Relaxed structures: F-43m CdSe(110) on Fd-3m La2Hf2O7(110)

3 cells of CdSe(110) on 1 of La2Hf2O7(110), with [1-1-2] along [1-10]; the film is strained by +1.4% and +1.4% in the plane and −1.4% along its normal. The learned potential PET-MAD placed the film on the substrate, for up to three pairs of terminations. DFT then relaxed up to 6 Å on each side of the interface, with the rest of the substrate held and the rest of the film rigid, and the same atoms of each slab alone.

The strained slab of F-43m CdSe(110) alone (33 Cd and 33 Se atoms), relaxed in r2SCAN+rVV10:
66
Lattice="7.5917 0 0 0 10.7363 0 0 0 35.84" pbc="T T F"
Se 3.492 1.691 7.117
Se 6.024 5.27 7.116
Se 0.963 8.85 7.116
Cd 1.258 0.588 7.833
Cd 3.787 4.166 7.827
Cd 6.321 7.745 7.825
Cd 4.684 0.852 9.296
Cd 7.212 4.434 9.299
Cd 2.154 8.01 9.296
Se 7.181 1.77 9.448
Se 2.12 5.347 9.445
Se 4.652 8.924 9.444
Se 3.401 1.761 11.495
Se 5.931 5.34 11.497
Se 0.871 8.917 11.495
Cd 0.899 0.846 11.582
Cd 3.429 4.426 11.58
Cd 5.961 8.006 11.581
Cd 4.658 0.871 13.657
Se 7.161 1.784 13.656
Cd 7.189 4.45 13.657
Se 2.1 5.363 13.656
Cd 2.128 8.029 13.657
Se 4.63 8.942 13.656
Cd 0.863 0.871 15.788
Se 3.365 1.784 15.787
Cd 3.393 4.45 15.788
Se 5.895 5.363 15.787
Cd 5.924 8.029 15.788
Se 0.834 8.942 15.787
Cd 4.658 0.871 17.919
Se 7.161 1.784 17.918
Cd 7.189 4.45 17.919
Se 2.1 5.363 17.918
Cd 2.128 8.029 17.919
Se 4.63 8.942 17.918
Cd 0.863 0.871 20.05
Se 3.365 1.784 20.049
Cd 3.393 4.45 20.05
Se 5.895 5.363 20.049
Cd 5.924 8.029 20.05
Se 0.834 8.942 20.049
Cd 4.658 0.871 22.181
Se 7.161 1.784 22.18
Cd 7.189 4.45 22.181
Se 2.1 5.363 22.18
Cd 2.128 8.029 22.181
Se 4.63 8.942 22.18
Cd 0.897 0.85 24.257
Se 3.4 1.762 24.338
Cd 3.427 4.428 24.257
Se 5.93 5.341 24.338
Cd 5.958 8.007 24.257
Se 0.869 8.919 24.338
Se 7.18 1.769 26.394
Se 2.119 5.348 26.394
Se 4.649 8.927 26.394
Cd 4.68 0.855 26.54
Cd 7.21 4.434 26.54
Cd 2.149 8.013 26.54
Cd 1.257 0.59 28.012
Cd 3.787 4.168 28.012
Cd 6.318 7.747 28.012
Se 3.495 1.69 28.724
Se 6.026 5.269 28.724
Se 0.965 8.848 28.724
